Relaxed crystal structures

SiAsO3F (Pnma), relaxed in r2SCAN+rVV10:
{"group": "Pnma", "cell": {"a": 8.529, "b": 5.304, "c": 7.371}, "sites": [["Si", "4c", 0.0949, 0.25, 0.1903], ["As", "4c", 0.2621, 0.25, 0.8074], ["O", "4c", 0.2383, 0.25, 0.0477], ["F", "4c", 0.4311, 0.25, 0.4172], ["O", "8d", 0.0961, 0.5031, 0.3112]]}

BAsO4 (I-42m), relaxed in r2SCAN+rVV10:
{"group": "I-42m", "cell": {"a": 3.768, "c": 8.332}, "sites": [["As", "2a", 0, 0, 0], ["B", "2b", 0, 0, 0.5], ["O", "8i", 0.2746, 0.2746, 0.1059]]}

As2SO4F4 (P-4), relaxed in r2SCAN+rVV10:
{"group": "P-4", "cell": {"a": 6.221, "c": 4.393}, "sites": [["S", "1a", 0, 0, 0], ["As", "2g", 0.5, 0, 0.1151], ["O", "4h", 0.1733, 0.0935, 0.191], ["F", "4h", 0.5497, 0.2022, 0.371]]}

HfAs2O6F2 (P-3), relaxed in r2SCAN+rVV10:
{"group": "P-3", "cell": {"a": 5.418, "c": 6.538}, "sites": [["Hf", "1a", 0, 0, 0], ["As", "2d", "1/3", "2/3", 0.2468], ["F", "2d", "1/3", "2/3", 0.506], ["O", "6g", 0.2629, 0.3423, 0.1817]]}

SiAs2O6F2 (P-3), relaxed in r2SCAN+rVV10:
{"group": "P-3", "cell": {"a": 4.841, "c": 6.557}, "sites": [["Si", "1a", 0, 0, 0], ["As", "2d", "1/3", "2/3", 0.2178], ["F", "2d", "1/3", "2/3", 0.4752], ["O", "6g", 0.2817, 0.309, 0.1591]]}

HfAs2O6F2 (P-3), no spin, relaxed in r2SCAN+rVV10:
{"group": "P-3", "cell": {"a": 5.418, "c": 6.538}, "sites": [["Hf", "1a", 0, 0, 0], ["As", "2d", "1/3", "2/3", 0.2468], ["O", "6g", 0.0794, 0.3423, 0.1817], ["F", "2d", "1/3", "2/3", 0.506]]}

Hf2As4O13F2 (C2), relaxed in r2SCAN+rVV10:
{"group": "C2", "cell": {"a": 9.302, "b": 5.38, "c": 13.62, "beta": 102.94}, "sites": [["Hf", "4c", 0.581, 0, 0.7493], ["As", "4c", 0.9585, 0.998, 0.8725], ["As", "4c", 0.2046, 0.0025, 0.6269], ["O", "2a", 0, 0.046, 0], ["O", "4c", 0.7848, 0.0928, 0.8357], ["O", "4c", 0.577, 0.6834, 0.833], ["O", "4c", 0.4818, 0.2004, 0.8469], ["O", "4c", 0.3782, 0.9087, 0.6612], ["O", "4c", 0.586, 0.3091, 0.6612], ["O", "4c", 0.6816, 0.7971, 0.6554], ["F", "4c", 0.1639, 0.9933, 0.4993]]}

Hf2As4O13F2 (C2), relaxed in r2SCAN+rVV10:
{"group": "C2", "cell": {"a": 9.7, "b": 5.359, "c": 13.213, "beta": 106.87}, "sites": [["Hf", "4c", 0.0782, 0, 0.7529], ["As", "4c", 0.0461, 0.5325, 0.1246], ["As", "4c", 0.2021, 0.4626, 0.6292], ["O", "2a", 0, 0.3958, 0], ["O", "4c", 0.012, 0.3043, 0.1985], ["O", "4c", 0.0562, 0.7833, 0.8787], ["O", "4c", 0.1014, 0.2132, 0.6281], ["O", "4c", 0.1238, 0.8943, 0.335], ["O", "4c", 0.1623, 0.7028, 0.6944], ["O", "4c", 0.22, 0.6072, 0.1556], ["F", "4c", 0.1622, 0.5529, 0.501]]}

Zr2As4O13F2 (C2), relaxed in r2SCAN+rVV10:
{"group": "C2", "cell": {"a": 9.762, "b": 5.405, "c": 13.214, "beta": 106.87}, "sites": [["Zr", "4c", 0.078, 0, 0.7519], ["As", "4c", 0.0457, 0.5316, 0.1248], ["As", "4c", 0.2014, 0.4635, 0.6275], ["O", "2a", 0, 0.3967, 0], ["O", "4c", 0.0106, 0.3046, 0.198], ["O", "4c", 0.0551, 0.781, 0.8781], ["O", "4c", 0.1024, 0.215, 0.6271], ["O", "4c", 0.1252, 0.899, 0.3362], ["O", "4c", 0.1602, 0.7026, 0.6915], ["O", "4c", 0.219, 0.6031, 0.1562], ["F", "4c", 0.1617, 0.5507, 0.4989]]}

ZrAs2O6F2 (P-3), relaxed in r2SCAN:
{"group": "P-3", "cell": {"a": 5.517, "c": 6.683}, "sites": [["Zr", "1a", 0, 0, 0], ["As", "2d", "1/3", "2/3", 0.2427], ["F", "2d", "1/3", "2/3", 0.4965], ["O", "6g", 0.2503, 0.344, 0.1787]]}

HfAs2O6F2 (P-3), relaxed in r2SCAN:
{"group": "P-3", "cell": {"a": 5.461, "c": 6.731}, "sites": [["Hf", "1a", 0, 0, 0], ["As", "2d", "1/3", "2/3", 0.2401], ["F", "2d", "1/3", "2/3", 0.4919], ["O", "6g", 0.2556, 0.3425, 0.1766]]}

Hf3As6O19F4 (P1), relaxed in r2SCAN+rVV10:
{"group": "P1", "cell": {"a": 5.524, "b": 5.415, "c": 19.221, "alpha": 90.25, "beta": 99.39, "gamma": 119.36}, "sites": [["Hf", "1a", 0.777, 0.888, 0.163], ["Hf", "1a", 0.2188, 0.1031, 0.8302], ["Hf", "1a", -0.0005, -0.0016, 0.4952], ["As", "1a", 0.0564, 0.5569, 0.0805], ["As", "1a", 0.9397, 0.4955, 0.9128], ["As", "1a", 0.4983, 0.2147, 0.2462], ["As", "1a", 0.4971, 0.7055, 0.7469], ["As", "1a", 0.7241, 0.3622, 0.58], ["As", "1a", 0.2762, 0.6349, 0.4104], ["O", "1a", -0.0025, 0.3936, -0.0033], ["O", "1a", 0.9688, 0.2848, 0.1292], ["O", "1a", 0.8545, 0.7055, 0.0794], ["O", "1a", 0.3978, 0.8014, 0.1012], ["O", "1a", 0.6939, 0.0617, 0.2458], ["O", "1a", 0.1568, 0.9797, 0.2234], ["O", "1a", 0.5967, 0.5021, 0.203], ["O", "1a", 0.0273, 0.3091, 0.8642], ["O", "1a", 0.1426, 0.846, 0.914], ["O", "1a", 0.5983, 0.398, 0.8918], ["O", "1a", 0.2997, 0.357, 0.7473], ["O", "1a", 0.8382, 0.8118, 0.7706], ["O", "1a", 0.3985, 0.897, 0.7895], ["O", "1a", 0.3867, 0.1142, 0.5578], ["O", "1a", 0.9505, 0.2729, 0.5579], ["O", "1a", 0.7908, 0.6816, 0.5577], ["O", "1a", 0.6136, 0.8854, 0.4314], ["O", "1a", 0.052, 0.7262, 0.4331], ["O", "1a", 0.2086, 0.3166, 0.4334], ["F", "1a", 0.5504, 0.3255, 0.3327], ["F", "1a", 0.449, 0.7622, 0.6604], ["F", "1a", 0.7918, 0.397, 0.6699], ["F", "1a", 0.2041, 0.5987, 0.3205]]}
